Relaxed structures: P6/mmm SrPd5(10-10) on P4mm PbTiO3(100)

4 cells of SrPd5(10-10) on 6 of PbTiO3(100), with [0001] along [012]; the film is strained by +4.7% and −2.4% in the plane and −0.9% along its normal. The learned potential PET-MAD placed the film on the substrate, for up to three pairs of terminations. DFT then relaxed up to 6 Å on each side of the interface, with the rest of the substrate held and the rest of the film rigid, and the same atoms of each slab alone.

The interface (90 O, 30 Pb, 60 Pd, 12 Sr and 30 Ti atoms), relaxed in r2SCAN+rVV10:
222
Lattice="3.8953 8.2659 0 -7.7907 8.2659 0 0 0 44.8" pbc="T T F"
O -1.95 2.581 6.563
Pb 0.01 3.959 6.574
O -5.845 6.714 6.563
O -1.95 6.714 6.563
O 1.945 6.714 6.563
Pb -3.886 8.092 6.574
Pb 0.01 8.092 6.574
O -5.845 10.847 6.563
O -1.95 10.847 6.563
Pb -3.886 12.225 6.574
Pb 0.01 12.225 6.574
Pb -3.886 16.358 6.574
Ti -1.944 2.214 8.41
O -0.002 2.579 8.442
O -1.954 4.572 8.423
O 1.941 4.572 8.423
Ti -5.839 6.347 8.41
Ti -1.944 6.347 8.41
Ti 1.952 6.347 8.41
O -3.898 6.711 8.442
O -0.002 6.712 8.442
O -5.849 8.704 8.423
O -1.954 8.704 8.423
O 1.941 8.704 8.423
Ti -5.839 10.479 8.41
Ti -1.944 10.48 8.41
O -3.898 10.844 8.442
O -0.002 10.844 8.442
O -1.954 12.838 8.423
O -3.898 14.977 8.442
O -1.951 2.558 10.415
Pb 0.008 4.118 10.438
O -5.847 6.691 10.415
O -1.951 6.691 10.415
O 1.944 6.691 10.415
Pb -3.887 8.251 10.438
Pb 0.008 8.251 10.438
O -5.847 10.824 10.415
O -1.951 10.824 10.415
Pb -3.887 12.384 10.438
Pb 0.008 12.384 10.438
Pb -3.887 16.517 10.438
Ti -1.948 2.231 12.348
O 0 2.542 12.348
O -1.948 4.576 12.348
O 1.948 4.576 12.348
Ti -5.843 6.364 12.348
Ti -1.948 6.364 12.348
Ti 1.948 6.364 12.348
O -3.895 6.676 12.348
O 0 6.676 12.348
O -5.843 8.709 12.348
O -1.948 8.709 12.348
O 1.948 8.709 12.348
Ti -5.843 10.496 12.348
Ti -1.948 10.496 12.348
O -3.895 10.808 12.348
O 0 10.808 12.348
O -1.948 12.842 12.348
O -3.895 14.941 12.348
Pb 0 0.016 14.296
O -1.948 2.542 14.296
Pb -3.895 4.149 14.296
Pb 0 4.149 14.296
O -5.843 6.676 14.296
O -1.948 6.676 14.296
O 1.948 6.676 14.296
Pb -3.895 8.282 14.296
Pb 0 8.282 14.296
O -5.843 10.808 14.296
O -1.948 10.808 14.296
Pb -3.895 12.415 14.296
Ti -1.948 2.231 16.244
O 0 2.542 16.244
O -1.948 4.576 16.244
O 1.948 4.576 16.244
Ti -5.843 6.364 16.244
Ti -1.948 6.364 16.244
Ti 1.948 6.364 16.244
O -3.895 6.676 16.244
O 0 6.676 16.244
O -5.843 8.709 16.244
O -1.948 8.709 16.244
O 1.948 8.709 16.244
Ti -5.843 10.496 16.244
Ti -1.948 10.496 16.244
O -3.895 10.808 16.244
O 0 10.808 16.244
O -1.948 12.842 16.244
O -3.895 14.941 16.244
Pb 0 0.016 18.191
O -1.948 2.542 18.191
Pb -3.895 4.149 18.191
Pb 0 4.149 18.191
O -5.843 6.676 18.191
O -1.948 6.676 18.191
O 1.948 6.676 18.191
Pb -3.895 8.282 18.191
Pb 0 8.282 18.191
O -5.843 10.808 18.191
O -1.948 10.808 18.191
Pb -3.895 12.415 18.191
Ti -1.932 2.232 20.107
O 0.003 2.576 20.141
O -1.977 4.624 20.141
Ti -5.877 6.367 20.084
Ti -1.935 6.421 20.147
Ti 1.974 6.427 20.146
O -1.963 8.692 20.136
Ti -5.859 10.463 20.123
Ti -1.944 10.463 20.097
O -3.908 10.799 20.134
O -1.953 12.834 20.132
O -3.891 14.912 20.113
O 1.959 4.62 20.199
O -3.909 6.684 20.169
O 0.002 6.674 20.185
O -5.84 8.691 20.173
O 1.956 8.731 20.172
O -0.003 10.82 20.175
Pb -3.863 4.25 21.933
Pb 0.099 4.264 22.008
Pb -3.942 12.422 21.974
O -1.914 2.711 22.065
O -5.851 6.527 22.076
O 1.992 6.675 22.14
Pb -3.982 8.348 22.102
O -5.851 10.811 22.086
O -2.023 10.754 22.066
O -1.994 6.636 22.169
Pb 0.097 8.283 22.331
Pb -0.044 0.189 22.457
Ti -2.02 14.468 23.846
Ti -1.882 2.555 23.917
Ti -1.85 10.505 23.882
O 1.992 4.457 24.035
Ti 1.959 6.216 24.013
O -1.896 8.648 23.96
O -5.866 8.71 23.967
O 1.98 8.984 24.003
Ti -5.74 10.552 24.046
O -0.031 10.837 23.981
Ti -2.146 6.526 24.054
O -2.061 12.709 24.134
O -3.859 14.915 24.1
O -0.021 2.67 24.189
O -1.988 4.703 24.228
O -4.045 6.663 24.192
O 0.132 6.623 24.265
O -3.865 10.651 24.258
Pd -3.369 3.771 26.006
Sr -0.269 4.894 26.132
Pd -1.785 8.38 26.088
Pd 0.976 2.183 26.24
Pd -4.495 14.773 26.189
Sr -4.815 7.993 26.268
Sr -3.295 11.957 26.314
Sr 1.312 8.897 26.374
Pd -2.633 6.241 27.63
Pd -0.911 10.492 27.691
Pd -5.697 12.571 27.8
Pd -7.567 8.423 27.921
Pd -0.976 13.097 28.338
Pd -2.493 3.687 28.49
Pd 1.912 6.841 28.505
Pd -0.567 7.864 28.479
Pd -2.957 8.875 28.498
Pd -5.378 10.005 28.493
Pd -0.028 2.717 28.637
Pd -3.457 14.087 28.569
Pd -0.317 5.314 29.285
Pd -5.19 7.373 29.299
Pd -3.167 11.476 29.324
Pd 1.676 9.415 29.377
Pd -1.305 3.263 30.834
Sr -2.741 6.325 30.765
Pd 0.671 7.351 30.804
Pd -4.181 9.426 30.8
Sr -0.763 10.471 30.794
Sr -5.635 12.538 30.818
Pd -2.16 13.533 30.79
Sr -7.583 8.387 30.871
Pd -0.285 5.298 32.334
Pd -5.154 7.364 32.334
Pd 1.662 9.431 32.334
Pd -3.207 11.497 32.334
Pd -0.041 2.714 33.104
Pd -2.475 3.746 33.108
Pd 1.906 6.847 33.104
Pd -0.527 7.879 33.108
Pd -2.963 8.914 33.104
Pd -5.396 9.946 33.108
Pd -1.015 13.047 33.104
Pd -3.449 14.079 33.108
Pd -2.723 6.332 33.864
Pd -7.592 8.399 33.864
Pd -0.775 10.465 33.864
Pd -5.644 12.532 33.864
Pd -3.693 4.265 35.407
Sr -0.286 5.301 35.367
Sr -5.155 7.367 35.367
Pd -1.745 8.398 35.407
Sr 1.661 9.434 35.367
Pd -6.614 10.464 35.407
Sr -3.208 11.5 35.367
Pd -4.667 14.597 35.407
Pd -2.717 6.33 37.09
Pd -7.586 8.397 37.09
Pd -0.769 10.463 37.09
Pd -5.638 12.53 37.09
Pd -0.056 2.716 37.713
Pd -2.463 3.747 37.713
Pd 1.891 6.849 37.713
Pd -0.515 7.88 37.713
Pd -2.978 8.915 37.713
Pd -5.385 9.947 37.713
Pd -1.03 13.048 37.713
Pd -3.437 14.08 37.713
Pd -0.287 5.297 38.225
Pd -5.156 7.364 38.225
Pd 1.661 9.43 38.225
Pd -3.208 11.496 38.225

The strained slab of P6/mmm SrPd5(10-10) alone (60 Pd and 12 Sr atoms), relaxed in r2SCAN+rVV10:
72
Lattice="3.8953 8.2659 0 -7.7907 8.2659 0 0 0 25.6" pbc="T T F"
Pd -3.705 4.268 6.782
Pd -1.758 8.401 6.782
Pd -6.627 10.467 6.782
Pd -4.679 14.6 6.782
Sr -0.296 5.303 6.937
Sr -5.165 7.369 6.937
Sr 1.652 9.435 6.937
Sr -3.217 11.502 6.937
Pd -2.731 6.334 8.298
Pd -7.6 8.401 8.298
Pd -0.784 10.467 8.298
Pd -5.653 12.534 8.298
Pd -0.05 2.717 9.094
Pd -2.489 3.751 9.092
Pd 1.898 6.85 9.094
Pd -0.542 7.884 9.092
Pd -2.971 8.917 9.094
Pd -5.411 9.951 9.092
Pd -1.023 13.05 9.094
Pd -3.463 14.084 9.092
Pd -0.297 5.301 9.925
Pd -5.166 7.367 9.925
Pd 1.651 9.434 9.925
Pd -3.218 11.5 9.925
Pd -1.271 3.234 11.39
Sr -2.73 6.336 11.391
Pd 0.677 7.367 11.39
Sr -7.599 8.402 11.391
Pd -4.192 9.433 11.39
Sr -0.782 10.469 11.391
Sr -5.651 12.535 11.391
Pd -2.245 13.566 11.39
Pd -0.297 5.299 12.919
Pd -5.166 7.366 12.919
Pd 1.651 9.432 12.919
Pd -3.219 11.499 12.919
Pd -0.053 2.716 13.689
Pd -2.487 3.748 13.693
Pd 1.895 6.849 13.689
Pd -0.539 7.881 13.693
Pd -2.974 8.915 13.689
Pd -5.408 9.947 13.693
Pd -1.027 13.048 13.689
Pd -3.461 14.08 13.693
Pd -2.735 6.334 14.449
Pd -7.604 8.4 14.449
Pd -0.787 10.467 14.449
Pd -5.656 12.533 14.449
Pd -3.705 4.266 15.992
Sr -0.298 5.303 15.952
Sr -5.167 7.369 15.952
Pd -1.757 8.4 15.992
Sr 1.65 9.436 15.952
Pd -6.626 10.466 15.992
Sr -3.219 11.502 15.952
Pd -4.678 14.599 15.992
Pd -2.728 6.332 17.675
Pd -7.598 8.398 17.675
Pd -0.781 10.465 17.675
Pd -5.65 12.531 17.675
Pd -0.068 2.718 18.298
Pd -2.475 3.749 18.298
Pd 1.88 6.851 18.298
Pd -0.527 7.882 18.298
Pd -2.989 8.917 18.298
Pd -5.396 9.948 18.298
Pd -1.042 13.05 18.298
Pd -3.449 14.081 18.298
Pd -0.298 5.299 18.811
Pd -5.168 7.365 18.811
Pd 1.649 9.432 18.811
Pd -3.22 11.498 18.811

The interface (90 O, 30 Pb, 60 Pd, 12 Sr and 30 Ti atoms), relaxed in r2SCAN+rVV10:
222
Lattice="3.8953 8.2659 0 -7.7907 8.2659 0 0 0 44.8" pbc="T T F"
O -1.95 2.581 6.651
Pb 0.01 3.959 6.663
O -5.845 6.714 6.651
O -1.95 6.714 6.651
O 1.945 6.714 6.651
Pb -3.886 8.092 6.663
Pb 0.01 8.092 6.663
O -5.845 10.847 6.651
O -1.95 10.847 6.651
Pb -3.886 12.225 6.663
Pb 0.01 12.225 6.663
Pb -3.886 16.358 6.663
Ti -1.944 2.214 8.499
O -0.002 2.579 8.531
O -1.954 4.572 8.512
O 1.941 4.572 8.512
Ti -5.839 6.347 8.499
Ti -1.944 6.347 8.499
Ti 1.952 6.347 8.499
O -3.898 6.711 8.531
O -0.002 6.712 8.531
O -5.849 8.704 8.512
O -1.954 8.704 8.512
O 1.941 8.704 8.512
Ti -5.839 10.479 8.499
Ti -1.944 10.48 8.499
O -3.898 10.844 8.531
O -0.002 10.844 8.531
O -1.954 12.838 8.512
O -3.898 14.977 8.531
O -1.951 2.558 10.503
Pb 0.008 4.118 10.527
O -5.847 6.691 10.503
O -1.951 6.691 10.503
O 1.944 6.691 10.503
Pb -3.887 8.251 10.527
Pb 0.008 8.251 10.527
O -5.847 10.824 10.503
O -1.951 10.824 10.503
Pb -3.887 12.384 10.527
Pb 0.008 12.384 10.527
Pb -3.887 16.517 10.527
Ti -1.948 2.231 12.437
O 0 2.542 12.437
O -1.948 4.576 12.437
O 1.948 4.576 12.437
Ti -5.843 6.364 12.437
Ti -1.948 6.364 12.437
Ti 1.948 6.364 12.437
O -3.895 6.676 12.437
O 0 6.676 12.437
O -5.843 8.709 12.437
O -1.948 8.709 12.437
O 1.948 8.709 12.437
Ti -5.843 10.496 12.437
Ti -1.948 10.496 12.437
O -3.895 10.808 12.437
O 0 10.808 12.437
O -1.948 12.842 12.437
O -3.895 14.941 12.437
Pb 0 0.016 14.385
O -1.948 2.542 14.385
Pb -3.895 4.149 14.385
Pb 0 4.149 14.385
O -5.843 6.676 14.385
O -1.948 6.676 14.385
O 1.948 6.676 14.385
Pb -3.895 8.282 14.385
Pb 0 8.282 14.385
O -5.843 10.808 14.385
O -1.948 10.808 14.385
Pb -3.895 12.415 14.385
Ti -1.948 2.231 16.332
O 0 2.542 16.332
O -1.948 4.576 16.332
O 1.948 4.576 16.332
Ti -5.843 6.364 16.332
Ti -1.948 6.364 16.332
Ti 1.948 6.364 16.332
O -3.895 6.676 16.332
O 0 6.676 16.332
O -5.843 8.709 16.332
O -1.948 8.709 16.332
O 1.948 8.709 16.332
Ti -5.843 10.496 16.332
Ti -1.948 10.496 16.332
O -3.895 10.808 16.332
O 0 10.808 16.332
O -1.948 12.842 16.332
O -3.895 14.941 16.332
Pb 0 0.016 18.28
O -1.948 2.542 18.28
Pb -3.895 4.149 18.28
Pb 0 4.149 18.28
O -5.843 6.676 18.28
O -1.948 6.676 18.28
O 1.948 6.676 18.28
Pb -3.895 8.282 18.28
Pb 0 8.282 18.28
O -5.843 10.808 18.28
O -1.948 10.808 18.28
Pb -3.895 12.415 18.28
Ti -1.952 2.224 20.198
O -0.003 2.553 20.215
O -1.947 4.595 20.223
O 1.94 4.576 20.225
Ti 1.951 6.348 20.207
Ti -5.83 6.379 20.202
Ti -1.958 6.368 20.207
O -3.89 6.69 20.207
O -0.007 6.672 20.221
O -5.853 8.724 20.188
O -1.949 8.716 20.229
O 1.953 8.717 20.219
Ti -5.844 10.494 20.207
Ti -1.943 10.49 20.214
O -3.895 10.799 20.23
O 0.004 10.806 20.208
O -3.895 14.939 20.241
O -1.934 12.87 20.252
Pb 0.003 0.049 22.229
O -1.938 2.529 22.165
Pb -0.024 4.21 22.212
O 1.912 6.64 22.164
O -1.983 6.666 22.199
O -5.792 6.758 22.153
Pb 0 8.291 22.22
O -5.879 10.722 22.194
O -1.921 10.785 22.171
Pb -3.909 4.198 22.25
Pb -3.871 8.38 22.271
Pb -3.845 12.443 22.265
O -1.902 12.868 23.922
Ti -1.972 2.206 24.013
O 1.96 4.516 24.027
Ti 2.03 6.288 24.017
Ti -5.834 6.38 24.004
O -1.918 8.713 24.031
O -3.897 14.847 24.013
O -0.028 2.579 24.121
O -1.978 4.64 24.094
Ti -1.957 6.429 24.086
O 0.002 6.659 24.113
O 1.97 8.687 24.065
Ti -1.901 10.473 24.061
Ti -5.925 10.561 24.06
O -3.884 10.765 24.054
O 0.023 10.753 24.123
O -3.911 6.76 24.217
O -5.942 8.748 24.212
Pd 0.756 7.896 25.833
Pd -1.05 3.788 25.969
Pd -3.999 9.913 26.047
Pd -6.307 8.49 26.448
Pd -2.131 14.1 26.441
Pd -3.744 7.303 26.475
Pd 0.496 10.496 26.564
Pd -0.991 1.185 26.747
Pd 1.1 5.368 26.675
Pd -1.912 11.517 26.695
Pd -4.308 12.515 26.682
Pd -1.29 6.336 26.796
Pd 1.242 2.768 27.238
Pd -3.528 4.776 27.317
Pd -1.63 8.926 27.333
Pd -4.53 15.138 27.296
Pd -2.704 6.918 28.935
Sr 0.843 7.94 28.917
Pd -7.358 8.912 28.915
Sr -1.147 3.709 28.966
Sr -4.065 10.017 28.978
Pd -0.592 10.99 28.957
Pd -5.504 13.073 28.972
Sr -2.074 14.146 29.154
Pd 1.292 2.746 30.488
Pd -3.51 4.798 30.485
Pd 3.221 6.901 30.479
Pd -1.606 8.936 30.464
Pd -0.873 1.194 31.262
Pd 1.074 5.327 31.262
Pd -1.361 6.361 31.259
Pd -3.795 7.393 31.262
Pd -6.231 8.428 31.259
Pd 0.586 10.494 31.259
Pd -1.847 11.526 31.262
Pd -4.283 12.56 31.259
Pd -1.119 3.779 32.031
Pd 0.828 7.912 32.031
Pd -4.041 9.978 32.031
Pd -2.093 14.111 32.031
Sr -3.549 4.824 33.547
Sr -1.601 8.957 33.547
Sr -6.471 11.023 33.547
Sr -4.523 15.156 33.547
Pd -0.145 5.845 33.559
Pd -5.014 7.912 33.559
Pd 1.802 9.978 33.559
Pd -3.067 12.045 33.559
Pd -1.119 3.78 35.06
Pd 0.829 7.913 35.06
Pd -4.04 9.979 35.06
Pd -2.092 14.112 35.06
Pd -0.876 1.198 35.864
Pd 1.071 5.331 35.864
Pd -1.361 6.364 35.862
Pd -3.798 7.397 35.864
Pd -6.23 8.431 35.862
Pd 0.587 10.497 35.862
Pd -1.85 11.53 35.864
Pd -4.282 12.564 35.862
Pd -3.552 4.814 36.62
Pd -1.605 8.947 36.62
Pd -6.474 11.014 36.62
Pd -4.526 15.146 36.62
Sr -1.116 3.786 38.046
Sr 0.832 7.919 38.046
Sr -4.037 9.985 38.046
Sr -2.089 14.118 38.046
Pd -2.576 6.884 38.158
Pd -7.446 8.951 38.158
Pd -0.629 11.017 38.158
Pd -5.498 13.084 38.158

The strained slab of P6/mmm SrPd5(10-10) alone (60 Pd and 12 Sr atoms), relaxed in r2SCAN+rVV10:
72
Lattice="3.8953 8.2659 0 -7.7907 8.2659 0 0 0 25.6" pbc="T T F"
Pd -1.12 3.778 6.816
Pd 0.827 7.91 6.816
Pd -4.042 9.976 6.816
Pd -2.094 14.109 6.817
Pd -0.898 1.195 7.331
Pd 1.05 5.328 7.331
Pd -1.344 6.36 7.332
Pd -3.819 7.395 7.332
Pd -6.213 8.426 7.331
Pd 0.604 10.493 7.332
Pd -1.871 11.528 7.332
Pd -4.265 12.559 7.331
Pd -3.555 4.811 7.9
Pd -1.608 8.944 7.899
Pd -6.477 11.01 7.897
Pd -4.529 15.143 7.894
Pd -2.581 6.88 9.615
Pd -7.45 8.946 9.615
Pd -0.633 11.013 9.615
Pd -5.502 13.079 9.615
Sr -1.118 3.781 9.655
Sr 0.833 7.92 9.655
Sr -4.037 9.989 9.655
Sr -2.091 14.121 9.655
Pd -3.555 4.814 11.152
Pd -1.607 8.946 11.152
Pd -6.476 11.013 11.154
Pd -4.529 15.146 11.154
Pd -0.874 1.197 11.917
Pd 1.073 5.33 11.917
Pd -1.362 6.364 11.914
Pd -3.796 7.396 11.917
Pd -6.231 8.431 11.914
Pd 0.586 10.497 11.914
Pd -1.848 11.529 11.917
Pd -4.284 12.563 11.914
Pd -1.12 3.782 12.686
Pd 0.828 7.915 12.686
Pd -4.041 9.981 12.686
Pd -2.094 14.114 12.686
Sr -3.55 4.827 14.202
Pd -0.146 5.848 14.214
Pd -5.015 7.915 14.214
Sr -1.602 8.96 14.202
Pd 1.802 9.981 14.214
Sr -6.471 11.026 14.202
Pd -3.067 12.048 14.214
Sr -4.524 15.159 14.202
Pd -1.119 3.783 15.715
Pd 0.828 7.916 15.715
Pd -4.041 9.982 15.715
Pd -2.093 14.115 15.715
Pd -0.877 1.201 16.519
Pd 1.071 5.334 16.519
Pd -1.361 6.367 16.517
Pd -3.798 7.4 16.519
Pd -6.231 8.434 16.517
Pd 0.586 10.5 16.517
Pd -1.851 11.533 16.519
Pd -4.283 12.567 16.517
Pd -3.553 4.817 17.275
Pd -1.605 8.95 17.275
Pd -6.474 11.016 17.275
Pd -4.527 15.149 17.275
Sr -1.116 3.789 18.701
Sr 0.831 7.922 18.701
Sr -4.038 9.988 18.701
Sr -2.09 14.121 18.701
Pd -2.577 6.887 18.813
Pd -7.446 8.954 18.813
Pd -0.629 11.02 18.813
Pd -5.499 13.087 18.813

The interface (90 O, 30 Pb, 60 Pd, 12 Sr and 30 Ti atoms), relaxed in r2SCAN+rVV10:
222
Lattice="3.8953 8.2659 0 -7.7907 8.2659 0 0 0 44.8" pbc="T T F"
O 0.003 2.51 6.564
O -3.892 6.643 6.564
O 0.003 6.643 6.564
O -3.892 10.776 6.564
O 0.003 10.776 6.564
O -3.892 14.909 6.564
O -1.947 4.601 6.675
O 1.948 4.601 6.675
O -5.842 8.734 6.675
O -1.947 8.734 6.675
O 1.948 8.734 6.675
O -1.947 12.867 6.675
Ti -1.95 2.236 6.753
Ti -5.845 6.369 6.753
Ti -1.95 6.369 6.753
Ti 1.946 6.369 6.753
Ti -5.845 10.502 6.753
Ti -1.95 10.502 6.753
Pb 0 0.076 8.418
Pb -3.896 4.209 8.418
Pb 0 4.209 8.418
Pb -3.896 8.342 8.418
Pb 0 8.342 8.418
Pb -3.896 12.475 8.418
O -1.948 2.512 8.563
O -5.843 6.645 8.563
O -1.948 6.645 8.563
O 1.948 6.645 8.563
O -5.843 10.778 8.563
O -1.948 10.778 8.563
Ti -1.954 2.227 10.548
O 0.001 2.549 10.525
O -1.949 4.594 10.528
O 1.946 4.594 10.528
Ti -5.849 6.36 10.548
Ti -1.954 6.36 10.548
Ti 1.941 6.36 10.548
O -3.894 6.682 10.525
O 0.001 6.682 10.525
O -5.844 8.727 10.528
O -1.949 8.727 10.528
O 1.946 8.727 10.528
Ti -5.849 10.492 10.548
Ti -1.954 10.493 10.548
O -3.894 10.815 10.525
O 0.001 10.815 10.525
O -1.949 12.86 10.528
O -3.894 14.948 10.525
Pb 0 0.016 12.462
O -1.948 2.542 12.462
Pb -3.895 4.149 12.462
Pb 0 4.149 12.462
O -5.843 6.676 12.462
O -1.948 6.676 12.462
O 1.948 6.676 12.462
Pb -3.895 8.282 12.462
Pb 0 8.282 12.462
O -5.843 10.808 12.462
O -1.948 10.808 12.462
Pb -3.895 12.415 12.462
Ti -1.948 2.231 14.409
O 0 2.542 14.409
O -1.948 4.576 14.409
O 1.948 4.576 14.409
Ti -5.843 6.364 14.409
Ti -1.948 6.364 14.409
Ti 1.948 6.364 14.409
O -3.895 6.676 14.409
O 0 6.676 14.409
O -5.843 8.709 14.409
O -1.948 8.709 14.409
O 1.948 8.709 14.409
Ti -5.843 10.496 14.409
Ti -1.948 10.496 14.409
O -3.895 10.808 14.409
O 0 10.808 14.409
O -1.948 12.842 14.409
O -3.895 14.941 14.409
Pb 0 0.016 16.357
O -1.948 2.542 16.357
Pb -3.895 4.149 16.357
Pb 0 4.149 16.357
O -5.843 6.676 16.357
O -1.948 6.676 16.357
O 1.948 6.676 16.357
Pb -3.895 8.282 16.357
Pb 0 8.282 16.357
O -5.843 10.808 16.357
O -1.948 10.808 16.357
Pb -3.895 12.415 16.357
Ti -1.948 2.231 18.305
O 0 2.542 18.305
O -1.948 4.576 18.305
O 1.948 4.576 18.305
Ti -5.843 6.364 18.305
Ti -1.948 6.364 18.305
Ti 1.948 6.364 18.305
O -3.895 6.676 18.305
O 0 6.676 18.305
O -5.843 8.709 18.305
O -1.948 8.709 18.305
O 1.948 8.709 18.305
Ti -5.843 10.496 18.305
Ti -1.948 10.496 18.305
O -3.895 10.808 18.305
O 0 10.808 18.305
O -1.948 12.842 18.305
O -3.895 14.941 18.305
O -1.941 2.537 20.234
Pb 0.015 4.118 20.234
O -1.963 6.682 20.247
O 1.942 6.694 20.228
Pb -3.899 8.252 20.228
Pb -0.021 8.28 20.219
O -1.958 10.844 20.238
Pb -3.889 12.406 20.228
Pb -0.029 12.405 20.221
Pb -3.873 16.505 20.24
O -5.827 6.668 20.25
O -5.828 10.805 20.253
O 0.013 10.811 22.132
Ti -1.99 2.171 22.164
O -0.014 2.486 22.174
O -1.897 4.527 22.237
O 1.906 4.615 22.21
Ti -1.942 6.306 22.201
Ti 1.941 6.429 22.207
O -3.897 6.67 22.249
O -0.006 6.705 22.169
O 1.914 8.666 22.177
O -2.019 8.775 22.215
Ti -5.827 10.44 22.217
O -1.919 12.813 22.226
O -3.894 14.934 22.156
Ti -5.839 6.337 22.276
O -5.78 8.663 22.266
Ti -1.942 10.599 22.269
O -3.894 10.868 22.265
Pb -0.075 3.887 24.036
O -1.913 6.749 24.037
Pb -3.61 8.353 23.958
O -1.991 2.516 24.114
O 2.005 6.679 24.123
Pb -0.049 8.105 24.128
O -5.902 10.869 24.061
Pb -4.284 12.564 24.056
O -5.989 6.587 24.16
O -1.762 10.761 24.151
Pb 0.018 12.306 24.191
Pb -3.815 16.409 24.243
Pd 1.85 9.41 25.864
Pd -4.947 7.188 26.019
Pd -2.867 11.299 25.998
Pd -0.121 5.292 26.314
Pd 2.162 6.751 26.57
Pd -5.21 9.841 26.606
Pd 0.135 2.62 26.781
Pd -2.263 3.637 26.841
Pd -2.806 8.773 26.815
Pd -0.822 12.951 26.849
Pd -3.238 13.889 26.778
Pd -0.252 7.831 26.914
Pd -7.367 8.272 27.295
Pd -5.435 12.407 27.283
Pd -2.522 6.227 27.42
Pd -0.598 10.375 27.521
Sr -4.99 7.274 29.044
Sr 1.905 9.319 28.99
Pd -6.362 10.329 29.027
Sr -3.069 11.373 29.041
Pd -4.552 14.505 29.003
Pd -3.487 4.173 29.101
Sr -0.069 5.144 29.144
Pd -1.596 8.274 29.102
Pd -2.551 6.222 30.597
Pd -7.411 8.28 30.579
Pd -0.575 10.344 30.553
Pd -5.432 12.409 30.609
Pd 0.143 2.597 31.358
Pd -2.293 3.632 31.354
Pd 2.09 6.73 31.358
Pd -0.345 7.765 31.354
Pd -2.779 8.797 31.358
Pd -5.214 9.831 31.354
Pd -0.831 12.93 31.358
Pd -3.267 13.964 31.354
Pd -0.103 5.182 32.127
Pd -4.972 7.249 32.127
Pd 1.845 9.315 32.127
Pd -3.025 11.382 32.127
Sr -2.533 6.228 33.643
Sr -7.402 8.294 33.643
Sr -0.585 10.361 33.643
Sr -5.455 12.427 33.643
Pd -1.077 3.116 33.655
Pd 0.871 7.249 33.655
Pd -3.998 9.316 33.655
Pd -2.051 13.448 33.655
Pd -0.103 5.183 35.156
Pd -4.972 7.25 35.156
Pd 1.845 9.316 35.156
Pd -3.024 11.383 35.156
Pd 0.14 2.601 35.96
Pd -2.292 3.635 35.958
Pd 2.088 6.734 35.96
Pd -0.344 7.768 35.958
Pd -2.782 8.801 35.96
Pd -5.214 9.835 35.958
Pd -0.834 12.934 35.96
Pd -3.266 13.967 35.958
Pd -2.536 6.218 36.716
Pd -7.405 8.284 36.716
Pd -0.588 10.351 36.716
Pd -5.458 12.417 36.716
Sr -0.099 5.189 38.142
Sr -4.969 7.256 38.142
Sr 1.848 9.322 38.142
Sr -3.021 11.389 38.142
Pd -3.508 4.155 38.254
Pd -1.56 8.288 38.254
Pd -6.429 10.354 38.254
Pd -4.482 14.487 38.254
